Relaxed structures from a DFT study of SiFCH3 adsorbed on Ni/Si-terminated NiSi(111)

They can include metastable forms and reference structures, such as a clean host or a free molecule. Learned potentials proposed many of the starting structures, and made any amorphous part.

A slab (CFH3Ni42Si49), relaxed in rev-vdW-DF2 with the first 51 atoms held:
96
Lattice="12.2077 0 0 -3.6401 9.4845 0 0 0 25" pbc="T T F"
Si 10.925 0.632 6
Si 5.643 3.794 6
Si 0.36 6.955 6
Ni 10.224 2.833 6.214
Ni 4.942 5.995 6.214
Ni -0.341 9.156 6.214
Si 5.426 0.475 6.349
Si 0.144 3.637 6.349
Si 7.069 6.798 6.349
Si 1.746 1.488 6.425
Si 8.671 4.65 6.425
Si 3.389 7.811 6.425
Ni 3.874 2.291 6.56
Ni -1.409 5.453 6.56
Ni 5.516 8.614 6.56
Si 8.455 1.331 6.774
Si 3.172 4.492 6.774
Si -2.11 7.654 6.774
Ni 6.365 2.25 7.511
Ni 1.083 5.412 7.511
Ni 8.008 8.573 7.511
Ni -0.119 1.743 7.78
Ni 6.806 4.905 7.78
Ni 1.523 8.066 7.78
Si 9.998 2.662 8.517
Si 4.716 5.824 8.517
Si -0.567 8.985 8.517
Ni 2.372 1.702 8.731
Ni 9.297 4.863 8.731
Ni 4.015 8.025 8.731
Si 6.102 0.357 8.942
Si 4.499 2.505 8.866
Si 0.82 3.518 8.942
Si -0.783 5.667 8.866
Si 7.745 6.68 8.942
Si 6.142 8.828 8.866
Ni 8.229 1.16 9.077
Ni 2.947 4.321 9.077
Ni -2.336 7.483 9.077
Si 0.603 0.2 9.291
Si 7.528 3.361 9.291
Si 2.246 6.522 9.291
Ni 10.721 1.119 10.028
Ni 5.438 4.28 10.028
Ni 0.156 7.441 10.028
Ni 4.236 0.612 10.296
Ni -1.046 3.773 10.296
Ni 5.879 6.934 10.296
Si 2.147 1.531 11.033
Si 9.072 4.692 11.033
Si 3.789 7.854 11.033
Ni 6.717 0.566 11.233
Ni 8.376 6.882 11.218
Ni 1.431 3.724 11.259
Si 8.846 1.337 11.397
Si 3.574 4.497 11.417
Si -1.696 7.68 11.414
Si 5.183 2.369 11.507
Si -0.111 5.538 11.473
Si 6.821 8.688 11.468
Ni 0.388 0.005 11.57
Ni 7.321 3.195 11.61
Ni 2.02 6.33 11.585
Si -0.309 2.221 11.779
Si 6.6 5.4 11.788
Si 1.328 8.553 11.795
Ni 9.763 3.11 12.528
Ni 4.468 6.291 12.541
Ni -0.787 9.472 12.552
Ni -2.002 5.777 12.816
Ni 4.934 8.903 12.83
Ni 3.294 2.616 12.876
Si 6.589 0.308 13.637
Si 8.199 6.604 13.611
Ni 5.777 2.54 13.745
Si 1.236 3.447 13.667
Ni 0.417 5.67 13.714
Ni 7.381 8.828 13.688
Si 0.941 0.025 13.934
Si 9.509 1.188 13.939
Si 2.557 6.348 13.94
Ni -0.504 1.849 13.958
Si 4.208 4.398 14.046
Ni 6.394 5.038 13.961
Si -1.058 7.552 14.015
Ni 1.153 8.191 13.986
Si 7.927 3.285 14.095
Si 4.237 0.921 14.232
Si 5.84 7.229 14.231
Si -1.177 4.091 14.262
Si 9.357 3.923 15.938
F 9.006 5.373 16.59
H 9.804 1.759 17.095
C 9.473 2.76 17.401
H 8.489 2.675 17.887
H 10.189 3.163 18.133

A slab (CFH3Ni42Si49), relaxed in rev-vdW-DF2 with the first 51 atoms held:
96
Lattice="12.2077 0 0 -3.6401 9.4845 0 0 0 25" pbc="T T F"
Si 10.925 0.632 6
Si 5.643 3.794 6
Si 0.36 6.955 6
Ni 10.224 2.833 6.214
Ni 4.942 5.995 6.214
Ni -0.341 9.156 6.214
Si 5.426 0.475 6.349
Si 0.144 3.637 6.349
Si 7.069 6.798 6.349
Si 1.746 1.488 6.425
Si 8.671 4.65 6.425
Si 3.389 7.811 6.425
Ni 3.874 2.291 6.56
Ni -1.409 5.453 6.56
Ni 5.516 8.614 6.56
Si 8.455 1.331 6.774
Si 3.172 4.492 6.774
Si -2.11 7.654 6.774
Ni 6.365 2.25 7.511
Ni 1.083 5.412 7.511
Ni 8.008 8.573 7.511
Ni -0.119 1.743 7.78
Ni 6.806 4.905 7.78
Ni 1.523 8.066 7.78
Si 9.998 2.662 8.517
Si 4.716 5.824 8.517
Si -0.567 8.985 8.517
Ni 2.372 1.702 8.731
Ni 9.297 4.863 8.731
Ni 4.015 8.025 8.731
Si 6.102 0.357 8.942
Si 4.499 2.505 8.866
Si 0.82 3.518 8.942
Si -0.783 5.667 8.866
Si 7.745 6.68 8.942
Si 6.142 8.828 8.866
Ni 8.229 1.16 9.077
Ni 2.947 4.321 9.077
Ni -2.336 7.483 9.077
Si 0.603 0.2 9.291
Si 7.528 3.361 9.291
Si 2.246 6.522 9.291
Ni 10.721 1.119 10.028
Ni 5.438 4.28 10.028
Ni 0.156 7.441 10.028
Ni 4.236 0.612 10.296
Ni -1.046 3.773 10.296
Ni 5.879 6.934 10.296
Si 2.147 1.531 11.033
Si 9.072 4.692 11.033
Si 3.789 7.854 11.033
Ni 6.712 0.56 11.234
Ni 1.434 3.722 11.246
Ni 8.366 6.882 11.234
Si 8.854 1.331 11.418
Si 3.569 4.52 11.407
Si -1.707 7.677 11.408
Si 5.168 2.38 11.466
Si -0.124 5.533 11.458
Si 6.809 8.693 11.495
Ni 0.387 0.007 11.585
Ni 7.303 3.163 11.582
Ni 2.013 6.352 11.596
Si -0.327 2.219 11.797
Si 6.611 5.385 11.788
Si 1.312 8.557 11.794
Ni 9.764 3.127 12.533
Ni 4.495 6.295 12.532
Ni -0.792 9.461 12.58
Ni 3.278 2.635 12.824
Ni -1.993 5.765 12.86
Ni 4.912 8.935 12.865
Si 6.495 0.281 13.605
Si 1.264 3.388 13.645
Si 8.198 6.595 13.637
Ni 5.716 2.513 13.698
Ni 0.458 5.608 13.664
Ni 7.375 8.828 13.719
Si 7.856 3.177 13.94
Si 2.595 6.278 13.948
Si 0.942 0.05 13.961
Si 9.491 1.229 14.034
Ni -0.512 1.84 13.988
Si 4.238 4.389 14.028
Ni 6.438 5.01 13.978
Si -1.038 7.533 13.962
Ni 1.172 8.083 14.024
Si -1.091 4.044 14.221
Si 5.841 7.22 14.229
Si 4.087 1.028 14.291
Si 0.794 9.045 16.057
H 6.702 0.297 16.744
F -0.476 8.61 16.973
C 2.192 9.347 17.259
H 2.499 8.393 17.715
H 5.511 0.543 18.062

A slab (CFH3Ni42Si49), relaxed in rev-vdW-DF2 with the first 51 atoms held:
96
Lattice="12.2077 0 0 -3.6401 9.4845 0 0 0 25" pbc="T T F"
Si 10.925 0.632 6
Si 5.643 3.794 6
Si 0.36 6.955 6
Ni 10.224 2.833 6.214
Ni 4.942 5.995 6.214
Ni -0.341 9.156 6.214
Si 5.426 0.475 6.349
Si 0.144 3.637 6.349
Si 7.069 6.798 6.349
Si 1.746 1.488 6.425
Si 8.671 4.65 6.425
Si 3.389 7.811 6.425
Ni 3.874 2.291 6.56
Ni -1.409 5.453 6.56
Ni 5.516 8.614 6.56
Si 8.455 1.331 6.774
Si 3.172 4.492 6.774
Si -2.11 7.654 6.774
Ni 6.365 2.25 7.511
Ni 1.083 5.412 7.511
Ni 8.008 8.573 7.511
Ni -0.119 1.743 7.78
Ni 6.806 4.905 7.78
Ni 1.523 8.066 7.78
Si 9.998 2.662 8.517
Si 4.716 5.824 8.517
Si -0.567 8.985 8.517
Ni 2.372 1.702 8.731
Ni 9.297 4.863 8.731
Ni 4.015 8.025 8.731
Si 6.102 0.357 8.942
Si 4.499 2.505 8.866
Si 0.82 3.518 8.942
Si -0.783 5.667 8.866
Si 7.745 6.68 8.942
Si 6.142 8.828 8.866
Ni 8.229 1.16 9.077
Ni 2.947 4.321 9.077
Ni -2.336 7.483 9.077
Si 0.603 0.2 9.291
Si 7.528 3.361 9.291
Si 2.246 6.522 9.291
Ni 10.721 1.119 10.028
Ni 5.438 4.28 10.028
Ni 0.156 7.441 10.028
Ni 4.236 0.612 10.296
Ni -1.046 3.773 10.296
Ni 5.879 6.934 10.296
Si 2.147 1.531 11.033
Si 9.072 4.692 11.033
Si 3.789 7.854 11.033
Ni 6.736 0.558 11.209
Ni 1.435 3.728 11.234
Ni 8.356 6.886 11.258
Si 8.869 1.357 11.415
Si 3.564 4.5 11.397
Si -1.709 7.66 11.417
Si 5.179 2.364 11.472
Si -0.099 5.531 11.506
Si 6.812 8.699 11.476
Ni 0.377 0.007 11.584
Ni 7.311 3.168 11.572
Ni 2.039 6.359 11.612
Si -0.314 2.23 11.794
Si 6.617 5.384 11.778
Si 1.316 8.562 11.789
Ni 4.484 6.274 12.526
Ni -0.815 9.455 12.54
Ni 9.777 3.15 12.553
Ni 3.29 2.583 12.829
Ni 4.921 8.94 12.823
Ni -1.988 5.779 12.875
Si 6.546 0.296 13.583
Si 1.305 3.469 13.637
Ni 5.731 2.513 13.698
Ni 0.493 5.704 13.743
Si 8.161 6.608 13.665
Ni 7.345 8.833 13.713
Si 0.918 0.027 13.939
Si 7.863 3.189 13.936
Si 9.511 1.235 14.014
Ni -0.487 1.869 13.986
Si 4.217 4.357 13.951
Ni 6.419 5.013 13.955
Si -1.071 7.561 14.047
Ni 1.116 8.199 13.963
Si 2.647 6.428 14.102
Si 4.191 0.907 14.237
Si -1.047 4.083 14.231
Si 5.746 7.254 14.267
Si 4.05 7.17 15.932
H 7.336 0.132 16.385
F 4.207 5.971 17.02
C 3.686 8.686 16.969
H 2.701 8.586 17.449
H 4.451 8.759 17.758

A slab (CFH3Ni42Si49), relaxed in rev-vdW-DF2 with the first 51 atoms held:
96
Lattice="12.2077 0 0 -3.6401 9.4845 0 0 0 25" pbc="T T F"
Si 10.925 0.632 6
Si 5.643 3.794 6
Si 0.36 6.955 6
Ni 10.224 2.833 6.214
Ni 4.942 5.995 6.214
Ni -0.341 9.156 6.214
Si 5.426 0.475 6.349
Si 0.144 3.637 6.349
Si 7.069 6.798 6.349
Si 1.746 1.488 6.425
Si 8.671 4.65 6.425
Si 3.389 7.811 6.425
Ni 3.874 2.291 6.56
Ni -1.409 5.453 6.56
Ni 5.516 8.614 6.56
Si 8.455 1.331 6.774
Si 3.172 4.492 6.774
Si -2.11 7.654 6.774
Ni 6.365 2.25 7.511
Ni 1.083 5.412 7.511
Ni 8.008 8.573 7.511
Ni -0.119 1.743 7.78
Ni 6.806 4.905 7.78
Ni 1.523 8.066 7.78
Si 9.998 2.662 8.517
Si 4.716 5.824 8.517
Si -0.567 8.985 8.517
Ni 2.372 1.702 8.731
Ni 9.297 4.863 8.731
Ni 4.015 8.025 8.731
Si 6.102 0.357 8.942
Si 4.499 2.505 8.866
Si 0.82 3.518 8.942
Si -0.783 5.667 8.866
Si 7.745 6.68 8.942
Si 6.142 8.828 8.866
Ni 8.229 1.16 9.077
Ni 2.947 4.321 9.077
Ni -2.336 7.483 9.077
Si 0.603 0.2 9.291
Si 7.528 3.361 9.291
Si 2.246 6.522 9.291
Ni 10.721 1.119 10.028
Ni 5.438 4.28 10.028
Ni 0.156 7.441 10.028
Ni 4.236 0.612 10.296
Ni -1.046 3.773 10.296
Ni 5.879 6.934 10.296
Si 2.147 1.531 11.033
Si 9.072 4.692 11.033
Si 3.789 7.854 11.033
Ni 6.728 0.554 11.227
Ni 1.434 3.707 11.231
Si 8.86 1.339 11.419
Si 3.577 4.467 11.412
Si -0.074 5.536 11.44
Ni 8.328 6.899 11.424
Si -1.704 7.656 11.397
Si 6.811 8.726 11.432
Si 5.163 2.361 11.468
Ni 0.396 0 11.558
Ni 7.302 3.158 11.579
Ni 2.044 6.315 11.566
Si -0.326 2.212 11.79
Si 6.613 5.354 11.825
Si 1.342 8.54 11.785
Ni 4.482 6.259 12.516
Ni -0.789 9.441 12.544
Ni 9.746 3.125 12.556
Ni -1.951 5.719 12.748
Ni 3.283 2.579 12.847
Ni 4.959 8.917 12.851
Si 6.563 0.232 13.632
Si 1.289 3.422 13.638
Ni 5.698 2.433 13.684
Ni 0.475 5.656 13.68
Ni 7.426 8.872 13.663
Si 0.989 0.215 13.883
Si 7.815 3.087 13.94
Si 2.608 6.35 13.919
Si 6.069 7.111 13.908
Si 9.493 1.218 14.047
Ni -0.534 1.89 13.992
Si 8.807 7.096 14.034
Si -0.979 7.512 13.976
Ni 1.18 8.15 13.981
Si 4.167 4.34 14.065
Ni 6.359 4.86 14.059
Si -1.071 4.081 14.171
Si 4.189 0.858 14.257
Si 7.922 5.56 15.574
F 9.118 4.57 16.159
H 6.607 7.148 16.985
C 7.252 6.279 17.179
H 6.656 5.517 17.703
H 8.084 6.582 17.832

A slab (CFH3Ni42Si49), relaxed in rev-vdW-DF2 with the first 51 atoms held:
96
Lattice="12.2077 0 0 -3.6401 9.4845 0 0 0 25" pbc="T T F"
Si 10.925 0.632 6
Si 5.643 3.794 6
Si 0.36 6.955 6
Ni 10.224 2.833 6.214
Ni 4.942 5.995 6.214
Ni -0.341 9.156 6.214
Si 5.426 0.475 6.349
Si 0.144 3.637 6.349
Si 7.069 6.798 6.349
Si 1.746 1.488 6.425
Si 8.671 4.65 6.425
Si 3.389 7.811 6.425
Ni 3.874 2.291 6.56
Ni -1.409 5.453 6.56
Ni 5.516 8.614 6.56
Si 8.455 1.331 6.774
Si 3.172 4.492 6.774
Si -2.11 7.654 6.774
Ni 6.365 2.25 7.511
Ni 1.083 5.412 7.511
Ni 8.008 8.573 7.511
Ni -0.119 1.743 7.78
Ni 6.806 4.905 7.78
Ni 1.523 8.066 7.78
Si 9.998 2.662 8.517
Si 4.716 5.824 8.517
Si -0.567 8.985 8.517
Ni 2.372 1.702 8.731
Ni 9.297 4.863 8.731
Ni 4.015 8.025 8.731
Si 6.102 0.357 8.942
Si 4.499 2.505 8.866
Si 0.82 3.518 8.942
Si -0.783 5.667 8.866
Si 7.745 6.68 8.942
Si 6.142 8.828 8.866
Ni 8.229 1.16 9.077
Ni 2.947 4.321 9.077
Ni -2.336 7.483 9.077
Si 0.603 0.2 9.291
Si 7.528 3.361 9.291
Si 2.246 6.522 9.291
Ni 10.721 1.119 10.028
Ni 5.438 4.28 10.028
Ni 0.156 7.441 10.028
Ni 4.236 0.612 10.296
Ni -1.046 3.773 10.296
Ni 5.879 6.934 10.296
Si 2.147 1.531 11.033
Si 9.072 4.692 11.033
Si 3.789 7.854 11.033
Ni 6.723 0.558 11.234
Ni 1.429 3.722 11.238
Ni 8.357 6.883 11.247
Si 8.858 1.352 11.407
Si 3.572 4.495 11.418
Si -1.714 7.679 11.407
Si 5.166 2.37 11.495
Si -0.115 5.542 11.466
Si 6.8 8.694 11.456
Ni 0.371 0.023 11.588
Ni 7.312 3.168 11.584
Ni 2.02 6.325 11.582
Si -0.326 2.233 11.796
Si 6.596 5.38 11.798
Si 1.327 8.547 11.789
Ni 4.479 6.29 12.537
Ni -0.79 9.457 12.532
Ni 9.776 3.137 12.577
Ni -2.004 5.795 12.823
Ni 3.268 2.613 12.866
Ni 4.93 8.926 12.86
Si 6.552 0.272 13.635
Si 1.213 3.443 13.619
Si 8.19 6.548 13.645
Ni 5.732 2.507 13.719
Ni 0.431 5.676 13.699
Ni 7.387 8.77 13.657
Si 2.569 6.34 13.941
Si -2.688 9.458 13.942
Si 9.525 1.21 13.954
Ni -0.486 1.771 14.026
Si 7.867 3.226 13.952
Si 4.204 4.389 14.034
Ni 6.407 5.006 13.991
Si -1.051 7.554 14.027
Ni 1.151 8.174 13.978
Si 4.198 0.9 14.227
Si 5.837 7.211 14.224
Si -1.188 4.187 14.297
Si -0.977 2.692 16.064
H 8.911 2.235 16.861
F 0.357 2.947 16.957
C 9.908 2.272 17.32
H 10.125 1.291 17.768
H 9.909 3.028 18.12
